Relaxed structures from a DFT study of an adlayer of atomic Br on Si-terminated TaSi2(10-12)

They can include metastable forms and reference structures, such as a clean host or a free molecule. Learned potentials proposed many of the starting structures, and made any amorphous part.

A slab (BrSi60Ta27), relaxed in rev-vdW-DF2 with the first 45 atoms held:
88
Lattice="14.3049 0 0 -4.6427 10.6756 0 0 0 25" pbc="T T F"
Si 10.787 1.638 6
Si 6.519 2.264 6.038
Si -0.298 5.197 6
Si 9.74 5.822 6.038
Si 2.923 8.755 6
Si -1.344 9.381 6.038
Si 13.721 0.529 6.488
Si 2.636 4.087 6.488
Si 5.857 7.646 6.488
Ta 8.317 0.564 6.88
Si 4.068 1.101 6.86
Ta 11.538 4.123 6.88
Si 7.289 4.66 6.86
Ta 0.454 7.681 6.88
Si 10.509 8.218 6.86
Ta 0.257 3.004 7.31
Ta 3.478 6.563 7.31
Ta 6.698 10.121 7.31
Ta 1.67 0.107 7.74
Ta 4.891 3.665 7.74
Ta 8.112 7.224 7.74
Si 9.069 3.049 7.759
Si -2.015 6.607 7.759
Si 1.205 10.166 7.759
Si 12.182 1.921 8.132
Si 1.098 5.48 8.132
Si 4.319 9.038 8.132
Si 6.761 2.045 8.581
Si 2.493 2.671 8.62
Si 9.981 5.604 8.581
Si 5.714 6.229 8.62
Si -1.103 9.162 8.581
Si 8.935 9.788 8.62
Si 9.695 0.936 9.069
Si -1.389 4.494 9.069
Si 1.831 8.053 9.069
Si 0.042 1.508 9.442
Si 3.263 5.067 9.442
Si 6.483 8.625 9.442
Ta 4.291 0.971 9.461
Ta 7.512 4.53 9.461
Ta 10.733 8.088 9.461
Ta 10.536 3.411 9.891
Ta -0.548 6.97 9.891
Ta 2.672 10.528 9.891
Ta 11.95 0.517 10.3
Si 5.061 3.449 10.322
Ta 0.869 4.077 10.296
Si 8.269 7.003 10.308
Ta 4.084 7.634 10.297
Si -2.815 10.558 10.321
Si 8.185 2.322 10.695
Si 11.401 5.884 10.692
Si 0.317 9.443 10.692
Si 12.773 3.091 11.175
Si 1.682 6.652 11.167
Si 9.142 9.573 11.24
Si 4.919 10.207 11.172
Si 2.666 2.44 11.283
Si 5.927 6.021 11.255
Si 8.882 4.927 11.707
Si -2.215 8.485 11.713
Si 5.649 1.331 11.756
Ta 0.266 1.41 12.018
Ta 3.489 5.006 12.004
Ta 6.732 8.526 12.02
Si 10.412 1.927 12.207
Si -0.693 5.488 12.21
Si 2.566 9.027 12.172
Ta 3.326 0.211 12.416
Ta 6.582 3.792 12.384
Ta 9.77 7.351 12.378
Ta 7.924 0.915 12.844
Ta 11.137 4.481 12.84
Ta 0.051 8.029 12.835
Si 12.21 0.268 12.944
Si 1.08 3.837 12.934
Si 4.358 7.387 12.944
Si 4.237 2.826 13.136
Si 7.376 6.23 13.239
Si -3.756 9.789 13.241
Si 12.745 2.636 13.58
Si 8.885 3.316 13.615
Si 1.681 6.205 13.577
Si -2.215 6.882 13.622
Si 4.912 9.76 13.576
Si 1.089 10.324 13.614
Br 3.36 1.522 14.927

A slab (BrSi60Ta27), relaxed in rev-vdW-DF2 with the first 45 atoms held:
88
Lattice="14.3049 0 0 -4.6427 10.6756 0 0 0 25" pbc="T T F"
Si 10.787 1.638 6
Si 6.519 2.264 6.038
Si -0.298 5.197 6
Si 9.74 5.822 6.038
Si 2.923 8.755 6
Si -1.344 9.381 6.038
Si 13.721 0.529 6.488
Si 2.636 4.087 6.488
Si 5.857 7.646 6.488
Ta 8.317 0.564 6.88
Si 4.068 1.101 6.86
Ta 11.538 4.123 6.88
Si 7.289 4.66 6.86
Ta 0.454 7.681 6.88
Si 10.509 8.218 6.86
Ta 0.257 3.004 7.31
Ta 3.478 6.563 7.31
Ta 6.698 10.121 7.31
Ta 1.67 0.107 7.74
Ta 4.891 3.665 7.74
Ta 8.112 7.224 7.74
Si 9.069 3.049 7.759
Si -2.015 6.607 7.759
Si 1.205 10.166 7.759
Si 12.182 1.921 8.132
Si 1.098 5.48 8.132
Si 4.319 9.038 8.132
Si 6.761 2.045 8.581
Si 2.493 2.671 8.62
Si 9.981 5.604 8.581
Si 5.714 6.229 8.62
Si -1.103 9.162 8.581
Si 8.935 9.788 8.62
Si 9.695 0.936 9.069
Si -1.389 4.494 9.069
Si 1.831 8.053 9.069
Si 0.042 1.508 9.442
Si 3.263 5.067 9.442
Si 6.483 8.625 9.442
Ta 4.291 0.971 9.461
Ta 7.512 4.53 9.461
Ta 10.733 8.088 9.461
Ta 10.536 3.411 9.891
Ta -0.548 6.97 9.891
Ta 2.672 10.528 9.891
Ta 11.947 0.515 10.299
Si 5.046 3.445 10.304
Ta 0.862 4.071 10.3
Si 8.269 7.001 10.306
Ta 4.087 7.632 10.305
Si -2.826 10.555 10.305
Si 8.174 2.332 10.706
Si 11.397 5.886 10.695
Si 0.32 9.437 10.704
Si 2.707 2.467 11.231
Si 12.778 3.073 11.166
Si 1.696 6.629 11.179
Si 4.915 10.189 11.152
Si 5.921 6.022 11.259
Si 9.143 9.577 11.256
Si 5.658 1.373 11.728
Si 8.871 4.924 11.7
Si -2.226 8.478 11.717
Ta 0.291 1.406 12.022
Ta 3.514 4.965 12.021
Ta 6.734 8.521 12.017
Si 10.388 1.92 12.193
Si -0.689 5.462 12.204
Si 2.552 9.039 12.222
Ta 3.287 0.249 12.381
Ta 6.538 3.799 12.375
Ta 9.757 7.348 12.383
Ta 11.125 4.46 12.83
Ta 0.031 7.972 12.819
Si 12.214 0.27 12.934
Ta 7.933 0.914 12.871
Si 1.142 3.8 12.944
Si 4.352 7.376 12.955
Si 4.09 2.686 13.244
Si 7.381 6.221 13.233
Si -3.719 9.781 13.242
Si 4.989 9.788 13.542
Si 0.882 10.305 13.524
Si 12.776 2.656 13.572
Si 8.861 3.356 13.617
Si 1.649 6.151 13.582
Si -2.232 6.859 13.616
Br 6.686 0.653 15.326

A slab (BrSi60Ta27), relaxed in rev-vdW-DF2 with the first 45 atoms held:
88
Lattice="14.3049 0 0 -4.6427 10.6756 0 0 0 25" pbc="T T F"
Si 10.787 1.638 6
Si 6.519 2.264 6.038
Si -0.298 5.197 6
Si 9.74 5.822 6.038
Si 2.923 8.755 6
Si -1.344 9.381 6.038
Si 13.721 0.529 6.488
Si 2.636 4.087 6.488
Si 5.857 7.646 6.488
Ta 8.317 0.564 6.88
Si 4.068 1.101 6.86
Ta 11.538 4.123 6.88
Si 7.289 4.66 6.86
Ta 0.454 7.681 6.88
Si 10.509 8.218 6.86
Ta 0.257 3.004 7.31
Ta 3.478 6.563 7.31
Ta 6.698 10.121 7.31
Ta 1.67 0.107 7.74
Ta 4.891 3.665 7.74
Ta 8.112 7.224 7.74
Si 9.069 3.049 7.759
Si -2.015 6.607 7.759
Si 1.205 10.166 7.759
Si 12.182 1.921 8.132
Si 1.098 5.48 8.132
Si 4.319 9.038 8.132
Si 6.761 2.045 8.581
Si 2.493 2.671 8.62
Si 9.981 5.604 8.581
Si 5.714 6.229 8.62
Si -1.103 9.162 8.581
Si 8.935 9.788 8.62
Si 9.695 0.936 9.069
Si -1.389 4.494 9.069
Si 1.831 8.053 9.069
Si 0.042 1.508 9.442
Si 3.263 5.067 9.442
Si 6.483 8.625 9.442
Ta 4.291 0.971 9.461
Ta 7.512 4.53 9.461
Ta 10.733 8.088 9.461
Ta 10.536 3.411 9.891
Ta -0.548 6.97 9.891
Ta 2.672 10.528 9.891
Ta 11.946 0.518 10.3
Si 5.051 3.443 10.312
Si 8.258 6.995 10.311
Ta 4.087 7.633 10.301
Si -2.829 10.553 10.312
Ta 0.875 4.09 10.379
Si 8.176 2.327 10.698
Si 11.373 5.889 10.697
Si 0.311 9.448 10.698
Si 2.765 2.426 11.147
Si 12.793 3.103 11.207
Si 1.726 6.721 11.191
Si 9.136 9.571 11.246
Si 4.914 10.197 11.168
Si 5.933 6.017 11.252
Si 5.663 1.355 11.686
Si 8.857 4.919 11.719
Si -2.231 8.481 11.718
Ta 0.278 1.39 12.028
Ta 3.522 4.957 12.01
Ta 6.724 8.522 12.02
Si 10.401 1.925 12.2
Si -0.783 5.491 12.156
Si 2.538 9.045 12.201
Ta 3.318 0.23 12.38
Ta 6.533 3.787 12.393
Ta 9.744 7.35 12.382
Ta 7.913 0.914 12.844
Ta 11.112 4.468 12.85
Si 12.202 0.237 12.942
Si 4.376 7.346 12.947
Ta 0.027 8.053 12.864
Si 1.521 3.415 13.101
Si -3.735 9.772 13.241
Si 4.119 2.658 13.258
Si 1.347 5.72 13.344
Si 7.358 6.218 13.254
Si 12.67 2.573 13.588
Si 8.847 3.308 13.619
Si -2.277 6.88 13.607
Si 4.904 9.754 13.564
Si 0.992 10.467 13.599
Br 1.155 7.202 15.256

A slab (BrSi60Ta27), relaxed in rev-vdW-DF2 with the first 45 atoms held:
88
Lattice="14.3049 0 0 -4.6427 10.6756 0 0 0 25" pbc="T T F"
Si 10.787 1.638 6
Si 6.519 2.264 6.038
Si -0.298 5.197 6
Si 9.74 5.822 6.038
Si 2.923 8.755 6
Si -1.344 9.381 6.038
Si 13.721 0.529 6.488
Si 2.636 4.087 6.488
Si 5.857 7.646 6.488
Ta 8.317 0.564 6.88
Si 4.068 1.101 6.86
Ta 11.538 4.123 6.88
Si 7.289 4.66 6.86
Ta 0.454 7.681 6.88
Si 10.509 8.218 6.86
Ta 0.257 3.004 7.31
Ta 3.478 6.563 7.31
Ta 6.698 10.121 7.31
Ta 1.67 0.107 7.74
Ta 4.891 3.665 7.74
Ta 8.112 7.224 7.74
Si 9.069 3.049 7.759
Si -2.015 6.607 7.759
Si 1.205 10.166 7.759
Si 12.182 1.921 8.132
Si 1.098 5.48 8.132
Si 4.319 9.038 8.132
Si 6.761 2.045 8.581
Si 2.493 2.671 8.62
Si 9.981 5.604 8.581
Si 5.714 6.229 8.62
Si -1.103 9.162 8.581
Si 8.935 9.788 8.62
Si 9.695 0.936 9.069
Si -1.389 4.494 9.069
Si 1.831 8.053 9.069
Si 0.042 1.508 9.442
Si 3.263 5.067 9.442
Si 6.483 8.625 9.442
Ta 4.291 0.971 9.461
Ta 7.512 4.53 9.461
Ta 10.733 8.088 9.461
Ta 10.536 3.411 9.891
Ta -0.548 6.97 9.891
Ta 2.672 10.528 9.891
Ta 11.95 0.509 10.297
Si 5.044 3.436 10.312
Ta 0.864 4.07 10.3
Si 8.29 7.009 10.334
Ta 4.073 7.637 10.295
Si -2.82 10.551 10.313
Si 8.178 2.325 10.696
Si 11.393 5.89 10.711
Si 0.312 9.443 10.695
Si 12.774 3.076 11.171
Si 5.875 5.988 11.174
Si 1.692 6.639 11.167
Si 4.903 10.204 11.17
Si 2.703 2.457 11.264
Si 9.135 9.557 11.277
Si 5.651 1.355 11.713
Si 8.873 4.919 11.735
Si -2.224 8.454 11.727
Ta 0.288 1.407 12.021
Ta 3.506 4.967 12.022
Ta 6.7 8.516 12.001
Si 10.4 1.916 12.198
Si -0.67 5.474 12.201
Si 2.542 9.036 12.207
Ta 3.327 0.225 12.387
Ta 6.541 3.79 12.391
Ta 9.758 7.342 12.483
Ta 7.912 0.911 12.837
Ta 11.147 4.45 12.837
Ta 0.054 8.028 12.835
Si 12.2 0.219 12.945
Si 1.118 3.828 12.939
Si 4.35 7.371 12.939
Si 4.175 2.664 13.238
Si 7.29 6.252 13.212
Si -3.665 9.82 13.23
Si 12.754 2.601 13.568
Si 8.876 3.275 13.622
Si 1.7 6.215 13.569
Si -2.165 6.84 13.628
Si 4.881 9.744 13.572
Si 1.008 10.426 13.617
Br 8.776 6.852 15.085

A slab (BrSi60Ta27), relaxed in rev-vdW-DF2 with the first 45 atoms held:
88
Lattice="14.3049 0 0 -4.6427 10.6756 0 0 0 25" pbc="T T F"
Si 10.787 1.638 6
Si 6.519 2.264 6.038
Si -0.298 5.197 6
Si 9.74 5.822 6.038
Si 2.923 8.755 6
Si -1.344 9.381 6.038
Si 13.721 0.529 6.488
Si 2.636 4.087 6.488
Si 5.857 7.646 6.488
Ta 8.317 0.564 6.88
Si 4.068 1.101 6.86
Ta 11.538 4.123 6.88
Si 7.289 4.66 6.86
Ta 0.454 7.681 6.88
Si 10.509 8.218 6.86
Ta 0.257 3.004 7.31
Ta 3.478 6.563 7.31
Ta 6.698 10.121 7.31
Ta 1.67 0.107 7.74
Ta 4.891 3.665 7.74
Ta 8.112 7.224 7.74
Si 9.069 3.049 7.759
Si -2.015 6.607 7.759
Si 1.205 10.166 7.759
Si 12.182 1.921 8.132
Si 1.098 5.48 8.132
Si 4.319 9.038 8.132
Si 6.761 2.045 8.581
Si 2.493 2.671 8.62
Si 9.981 5.604 8.581
Si 5.714 6.229 8.62
Si -1.103 9.162 8.581
Si 8.935 9.788 8.62
Si 9.695 0.936 9.069
Si -1.389 4.494 9.069
Si 1.831 8.053 9.069
Si 0.042 1.508 9.442
Si 3.263 5.067 9.442
Si 6.483 8.625 9.442
Ta 4.291 0.971 9.461
Ta 7.512 4.53 9.461
Ta 10.733 8.088 9.461
Ta 10.536 3.411 9.891
Ta -0.548 6.97 9.891
Ta 2.672 10.528 9.891
Ta 11.946 0.52 10.295
Si 5.043 3.448 10.312
Ta 0.866 4.069 10.306
Si 8.261 6.995 10.309
Ta 4.083 7.632 10.305
Si -2.793 10.572 10.329
Si 8.173 2.331 10.686
Si 11.397 5.889 10.699
Si 0.313 9.434 10.732
Si 12.777 3.079 11.17
Si 1.693 6.64 11.18
Si 9.121 9.563 11.194
Si 4.919 10.196 11.159
Si 2.717 2.442 11.257
Si 5.923 6.018 11.258
Si 5.642 1.37 11.711
Si 8.857 4.918 11.717
Si -2.225 8.479 11.685
Ta 0.276 1.407 12.022
Ta 3.504 4.965 12.03
Ta 6.727 8.524 12.023
Si 10.403 1.918 12.195
Si -0.643 5.452 12.196
Si 2.565 9.021 12.184
Ta 6.539 3.79 12.39
Ta 9.75 7.35 12.381
Ta 3.321 0.214 12.487
Ta 7.942 0.929 12.821
Ta 11.121 4.441 12.83
Si 12.218 0.254 12.933
Si 4.362 7.388 12.949
Ta 0.014 8.07 12.911
Si 1.158 3.804 12.956
Si 7.365 6.223 13.249
Si -3.849 9.802 13.206
Si 4.141 2.684 13.26
Si -2.25 6.757 13.52
Si 12.743 2.619 13.576
Si 8.866 3.315 13.622
Si 1.67 6.222 13.587
Si 4.948 9.8 13.564
Si 1.14 10.451 13.583
Br -1.374 9.485 14.927

A slab (Br4Si60Ta27), relaxed in rev-vdW-DF2 with the first 45 atoms held:
91
Lattice="14.3049 0 0 -4.6427 10.6756 0 0 0 25" pbc="T T F"
Si 10.787 1.638 6
Si 6.519 2.264 6.038
Si -0.298 5.197 6
Si 9.74 5.822 6.038
Si 2.923 8.755 6
Si -1.344 9.381 6.038
Si 13.721 0.529 6.488
Si 2.636 4.087 6.488
Si 5.857 7.646 6.488
Ta 8.317 0.564 6.88
Si 4.068 1.101 6.86
Ta 11.538 4.123 6.88
Si 7.289 4.66 6.86
Ta 0.454 7.681 6.88
Si 10.509 8.218 6.86
Ta 0.257 3.004 7.31
Ta 3.478 6.563 7.31
Ta 6.698 10.121 7.31
Ta 1.67 0.107 7.74
Ta 4.891 3.665 7.74
Ta 8.112 7.224 7.74
Si 9.069 3.049 7.759
Si -2.015 6.607 7.759
Si 1.205 10.166 7.759
Si 12.182 1.921 8.132
Si 1.098 5.48 8.132
Si 4.319 9.038 8.132
Si 6.761 2.045 8.581
Si 2.493 2.671 8.62
Si 9.981 5.604 8.581
Si 5.714 6.229 8.62
Si -1.103 9.162 8.581
Si 8.935 9.788 8.62
Si 9.695 0.936 9.069
Si -1.389 4.494 9.069
Si 1.831 8.053 9.069
Si 0.042 1.508 9.442
Si 3.263 5.067 9.442
Si 6.483 8.625 9.442
Ta 4.291 0.971 9.461
Ta 7.512 4.53 9.461
Ta 10.733 8.088 9.461
Ta 10.536 3.411 9.891
Ta -0.548 6.97 9.891
Ta 2.672 10.528 9.891
Ta 11.946 0.514 10.296
Si 5.05 3.453 10.302
Ta 0.865 4.077 10.292
Si 8.264 7 10.287
Ta 4.083 7.63 10.293
Si -2.817 10.558 10.3
Si 8.187 2.32 10.705
Si 11.398 5.88 10.706
Si 0.316 9.436 10.702
Si 4.925 10.182 11.146
Si 12.774 3.066 11.152
Si 5.934 6.036 11.23
Si 1.687 6.633 11.152
Si 9.15 9.588 11.21
Si 2.669 2.459 11.253
Si 5.67 1.36 11.739
Si 8.883 4.947 11.718
Si -2.217 8.511 11.727
Ta 0.282 1.4 12.006
Ta 3.503 4.992 11.998
Ta 6.751 8.514 12.01
Si 10.415 1.891 12.188
Si -0.694 5.456 12.192
Si 2.571 8.994 12.172
Ta 3.292 0.248 12.388
Ta 6.541 3.821 12.361
Ta 9.724 7.381 12.358
Ta 7.932 0.852 12.845
Ta 0.043 7.97 12.846
Si 12.232 0.236 12.944
Si 1.078 3.815 12.939
Ta 11.137 4.413 12.852
Si 4.385 7.353 12.945
Si 4.208 2.81 13.137
Si 7.33 6.239 13.247
Si -3.826 9.803 13.251
Si 12.818 2.604 13.543
Si 8.776 3.193 13.502
Si 1.718 6.157 13.548
Si -2.336 6.758 13.504
Si 4.974 9.723 13.535
Si 0.956 10.261 13.471
Br 3.178 1.518 14.899
Br 6.714 0.551 15.324
Br 9.918 4.152 15.343
Br -1.196 7.768 15.324

A slab (Br4Si60Ta27), relaxed in rev-vdW-DF2 with the first 45 atoms held:
91
Lattice="14.3049 0 0 -4.6427 10.6756 0 0 0 25" pbc="T T F"
Si 10.787 1.638 6
Si 6.519 2.264 6.038
Si -0.298 5.197 6
Si 9.74 5.822 6.038
Si 2.923 8.755 6
Si -1.344 9.381 6.038
Si 13.721 0.529 6.488
Si 2.636 4.087 6.488
Si 5.857 7.646 6.488
Ta 8.317 0.564 6.88
Si 4.068 1.101 6.86
Ta 11.538 4.123 6.88
Si 7.289 4.66 6.86
Ta 0.454 7.681 6.88
Si 10.509 8.218 6.86
Ta 0.257 3.004 7.31
Ta 3.478 6.563 7.31
Ta 6.698 10.121 7.31
Ta 1.67 0.107 7.74
Ta 4.891 3.665 7.74
Ta 8.112 7.224 7.74
Si 9.069 3.049 7.759
Si -2.015 6.607 7.759
Si 1.205 10.166 7.759
Si 12.182 1.921 8.132
Si 1.098 5.48 8.132
Si 4.319 9.038 8.132
Si 6.761 2.045 8.581
Si 2.493 2.671 8.62
Si 9.981 5.604 8.581
Si 5.714 6.229 8.62
Si -1.103 9.162 8.581
Si 8.935 9.788 8.62
Si 9.695 0.936 9.069
Si -1.389 4.494 9.069
Si 1.831 8.053 9.069
Si 0.042 1.508 9.442
Si 3.263 5.067 9.442
Si 6.483 8.625 9.442
Ta 4.291 0.971 9.461
Ta 7.512 4.53 9.461
Ta 10.733 8.088 9.461
Ta 10.536 3.411 9.891
Ta -0.548 6.97 9.891
Ta 2.672 10.528 9.891
Ta 11.953 0.518 10.29
Si 5.045 3.442 10.302
Ta 0.859 4.075 10.287
Si 8.286 7.014 10.32
Ta 4.088 7.637 10.291
Si -2.809 10.559 10.307
Si 8.18 2.32 10.702
Si 11.401 5.888 10.694
Si 0.323 9.435 10.695
Si 12.776 3.082 11.14
Si 2.709 2.468 11.217
Si 5.883 6.011 11.242
Si 1.696 6.634 11.161
Si 4.901 10.204 11.156
Si 9.111 9.563 11.272
Si 5.656 1.39 11.733
Si 8.903 4.916 11.729
Si -2.203 8.452 11.738
Ta 0.28 1.429 11.994
Ta 3.497 4.961 12.01
Ta 6.699 8.553 11.988
Si -0.669 5.444 12.144
Si 10.43 1.897 12.184
Si 2.539 9.023 12.206
Ta 3.324 0.254 12.368
Ta 6.515 3.811 12.387
Ta 9.792 7.343 12.407
Ta 0.045 7.973 12.819
Si 12.189 0.268 12.941
Ta 7.917 0.865 12.855
Si 1.14 3.812 12.929
Ta 11.165 4.456 12.85
Si 4.288 7.381 12.938
Si 7.406 6.374 13.123
Si -3.627 9.921 13.134
Si 4.056 2.687 13.251
Si 12.857 2.654 13.54
Si 8.823 3.162 13.481
Si 0.909 10.309 13.521
Si 1.671 6.154 13.57
Si -2.118 6.779 13.604
Si 4.951 9.728 13.554
Br 6.409 5.107 14.901
Br 9.802 8.606 14.94
Br 6.694 0.657 15.342
Br 9.926 4.176 15.314

A slab (Br4Si60Ta27), relaxed in rev-vdW-DF2 with the first 45 atoms held:
91
Lattice="14.3049 0 0 -4.6427 10.6756 0 0 0 25" pbc="T T F"
Si 10.787 1.638 6
Si 6.519 2.264 6.038
Si -0.298 5.197 6
Si 9.74 5.822 6.038
Si 2.923 8.755 6
Si -1.344 9.381 6.038
Si 13.721 0.529 6.488
Si 2.636 4.087 6.488
Si 5.857 7.646 6.488
Ta 8.317 0.564 6.88
Si 4.068 1.101 6.86
Ta 11.538 4.123 6.88
Si 7.289 4.66 6.86
Ta 0.454 7.681 6.88
Si 10.509 8.218 6.86
Ta 0.257 3.004 7.31
Ta 3.478 6.563 7.31
Ta 6.698 10.121 7.31
Ta 1.67 0.107 7.74
Ta 4.891 3.665 7.74
Ta 8.112 7.224 7.74
Si 9.069 3.049 7.759
Si -2.015 6.607 7.759
Si 1.205 10.166 7.759
Si 12.182 1.921 8.132
Si 1.098 5.48 8.132
Si 4.319 9.038 8.132
Si 6.761 2.045 8.581
Si 2.493 2.671 8.62
Si 9.981 5.604 8.581
Si 5.714 6.229 8.62
Si -1.103 9.162 8.581
Si 8.935 9.788 8.62
Si 9.695 0.936 9.069
Si -1.389 4.494 9.069
Si 1.831 8.053 9.069
Si 0.042 1.508 9.442
Si 3.263 5.067 9.442
Si 6.483 8.625 9.442
Ta 4.291 0.971 9.461
Ta 7.512 4.53 9.461
Ta 10.733 8.088 9.461
Ta 10.536 3.411 9.891
Ta -0.548 6.97 9.891
Ta 2.672 10.528 9.891
Ta 11.948 0.514 10.292
Si 5.062 3.442 10.324
Ta 0.867 4.081 10.294
Si 8.267 7.01 10.306
Ta 4.084 7.637 10.285
Si -2.809 10.561 10.301
Si 8.186 2.319 10.696
Si 11.409 5.879 10.704
Si 0.31 9.447 10.695
Si 12.783 3.076 11.15
Si 1.679 6.646 11.148
Si 9.152 9.592 11.22
Si 4.911 10.2 11.162
Si 2.663 2.444 11.252
Si 5.893 6.011 11.257
Si 5.65 1.335 11.745
Si 8.895 4.914 11.746
Si -2.191 8.509 11.715
Ta 0.285 1.4 12.008
Ta 3.475 4.99 11.986
Ta 6.719 8.555 11.996
Si 2.528 9.01 12.149
Si 10.445 1.885 12.183
Si -0.673 5.472 12.2
Ta 3.319 0.234 12.381
Ta 6.545 3.796 12.426
Ta 9.766 7.382 12.358
Ta 7.902 0.85 12.814
Si 12.229 0.244 12.948
Si 1.09 3.833 12.938
Ta 11.157 4.422 12.852
Si 4.309 7.378 12.927
Ta 0.066 8.022 12.861
Si 4.195 2.802 13.122
Si 7.434 6.384 13.139
Si -3.785 9.804 13.245
Si 12.838 2.613 13.539
Si 8.841 3.128 13.496
Si 1.757 6.217 13.549
Si -2.306 6.771 13.511
Si 4.868 9.694 13.577
Si 1.084 10.35 13.612
Br 3.34 1.501 14.931
Br 6.447 5.109 14.919
Br 9.967 4.112 15.341
Br -1.183 7.79 15.332

A slab (Br4Si60Ta27), relaxed in rev-vdW-DF2 with the first 45 atoms held:
91
Lattice="14.3049 0 0 -4.6427 10.6756 0 0 0 25" pbc="T T F"
Si 10.787 1.638 6
Si 6.519 2.264 6.038
Si -0.298 5.197 6
Si 9.74 5.822 6.038
Si 2.923 8.755 6
Si -1.344 9.381 6.038
Si 13.721 0.529 6.488
Si 2.636 4.087 6.488
Si 5.857 7.646 6.488
Ta 8.317 0.564 6.88
Si 4.068 1.101 6.86
Ta 11.538 4.123 6.88
Si 7.289 4.66 6.86
Ta 0.454 7.681 6.88
Si 10.509 8.218 6.86
Ta 0.257 3.004 7.31
Ta 3.478 6.563 7.31
Ta 6.698 10.121 7.31
Ta 1.67 0.107 7.74
Ta 4.891 3.665 7.74
Ta 8.112 7.224 7.74
Si 9.069 3.049 7.759
Si -2.015 6.607 7.759
Si 1.205 10.166 7.759
Si 12.182 1.921 8.132
Si 1.098 5.48 8.132
Si 4.319 9.038 8.132
Si 6.761 2.045 8.581
Si 2.493 2.671 8.62
Si 9.981 5.604 8.581
Si 5.714 6.229 8.62
Si -1.103 9.162 8.581
Si 8.935 9.788 8.62
Si 9.695 0.936 9.069
Si -1.389 4.494 9.069
Si 1.831 8.053 9.069
Si 0.042 1.508 9.442
Si 3.263 5.067 9.442
Si 6.483 8.625 9.442
Ta 4.291 0.971 9.461
Ta 7.512 4.53 9.461
Ta 10.733 8.088 9.461
Ta 10.536 3.411 9.891
Ta -0.548 6.97 9.891
Ta 2.672 10.528 9.891
Ta 11.949 0.522 10.286
Si 5.062 3.454 10.325
Ta 0.865 4.08 10.285
Si 8.29 7.002 10.326
Ta 4.09 7.636 10.29
Si -2.805 10.557 10.328
Si 8.182 2.33 10.694
Si 11.402 5.884 10.686
Si 0.324 9.437 10.697
Si 4.908 10.211 11.145
Si 2.669 2.446 11.243
Si 12.767 3.099 11.156
Si 1.685 6.655 11.169
Si 5.889 6.001 11.262
Si 9.11 9.553 11.254
Si 5.688 1.352 11.739
Si 8.892 4.896 11.729
Si -2.205 8.451 11.746
Ta 0.251 1.436 11.985
Ta 3.476 4.998 11.987
Ta 6.7 8.547 11.986
Si 10.412 1.901 12.15
Si -0.673 5.46 12.162
Si 2.576 9.024 12.195
Ta 3.328 0.241 12.425
Ta 6.577 3.788 12.406
Ta 9.795 7.335 12.421
Ta 11.144 4.461 12.829
Ta 0.048 7.976 12.824
Si 12.18 0.279 12.925
Ta 7.953 0.91 12.859
Si 1.078 3.82 12.93
Si 4.315 7.385 12.943
Si 4.196 2.828 13.127
Si 7.444 6.368 13.128
Si -3.662 9.933 13.126
Si 4.993 9.773 13.545
Si 0.981 10.261 13.51
Si 12.773 2.634 13.572
Si 8.979 3.244 13.606
Si 1.643 6.133 13.585
Si -2.127 6.771 13.62
Br 3.229 1.58 14.92
Br 6.603 5.066 14.945
Br 9.812 8.65 14.948
Br 6.74 0.628 15.333

A slab (Br6Si60Ta27), relaxed in rev-vdW-DF2 with the first 45 atoms held:
93
Lattice="14.3049 0 0 -4.6427 10.6756 0 0 0 25" pbc="T T F"
Si 10.787 1.638 6
Si 6.519 2.264 6.038
Si -0.298 5.197 6
Si 9.74 5.822 6.038
Si 2.923 8.755 6
Si -1.344 9.381 6.038
Si 13.721 0.529 6.488
Si 2.636 4.087 6.488
Si 5.857 7.646 6.488
Ta 8.317 0.564 6.88
Si 4.068 1.101 6.86
Ta 11.538 4.123 6.88
Si 7.289 4.66 6.86
Ta 0.454 7.681 6.88
Si 10.509 8.218 6.86
Ta 0.257 3.004 7.31
Ta 3.478 6.563 7.31
Ta 6.698 10.121 7.31
Ta 1.67 0.107 7.74
Ta 4.891 3.665 7.74
Ta 8.112 7.224 7.74
Si 9.069 3.049 7.759
Si -2.015 6.607 7.759
Si 1.205 10.166 7.759
Si 12.182 1.921 8.132
Si 1.098 5.48 8.132
Si 4.319 9.038 8.132
Si 6.761 2.045 8.581
Si 2.493 2.671 8.62
Si 9.981 5.604 8.581
Si 5.714 6.229 8.62
Si -1.103 9.162 8.581
Si 8.935 9.788 8.62
Si 9.695 0.936 9.069
Si -1.389 4.494 9.069
Si 1.831 8.053 9.069
Si 0.042 1.508 9.442
Si 3.263 5.067 9.442
Si 6.483 8.625 9.442
Ta 4.291 0.971 9.461
Ta 7.512 4.53 9.461
Ta 10.733 8.088 9.461
Ta 10.536 3.411 9.891
Ta -0.548 6.97 9.891
Ta 2.672 10.528 9.891
Ta 11.949 0.518 10.282
Si 5.058 3.448 10.313
Ta 0.864 4.077 10.282
Si 8.278 7.007 10.313
Ta 4.085 7.635 10.282
Si -2.806 10.565 10.313
Si 8.185 2.321 10.699
Si 11.406 5.88 10.699
Si 0.321 9.438 10.699
Si 12.773 3.085 11.147
Si 1.689 6.643 11.148
Si 4.91 10.202 11.148
Si 2.666 2.448 11.232
Si 5.886 6.007 11.233
Si 9.107 9.565 11.233
Si 5.684 1.358 11.732
Si 8.905 4.917 11.732
Si -2.179 8.475 11.732
Ta 0.261 1.426 11.975
Ta 3.482 4.985 11.975
Ta 6.703 8.543 11.975
Si 10.432 1.879 12.167
Si -0.652 5.438 12.167
Si 2.569 8.997 12.166
Ta 3.321 0.251 12.403
Ta 6.541 3.809 12.403
Ta 9.762 7.368 12.403
Ta 7.935 0.85 12.84
Ta 11.156 4.409 12.84
Ta 0.072 7.968 12.84
Si 12.177 0.252 12.931
Si 1.093 3.811 12.931
Si 4.313 7.368 12.931
Si 4.185 2.811 13.118
Si 7.406 6.369 13.119
Si -3.678 9.928 13.118
Si 8.841 3.143 13.481
Si -2.243 6.702 13.481
Si 0.978 10.26 13.482
Si 12.821 2.583 13.551
Si 1.737 6.142 13.552
Si 4.957 9.699 13.551
Br 3.23 1.548 14.919
Br 6.452 5.105 14.919
Br 9.672 8.664 14.919
Br 6.733 0.564 15.329
Br 9.954 4.122 15.329
Br -1.131 7.681 15.329
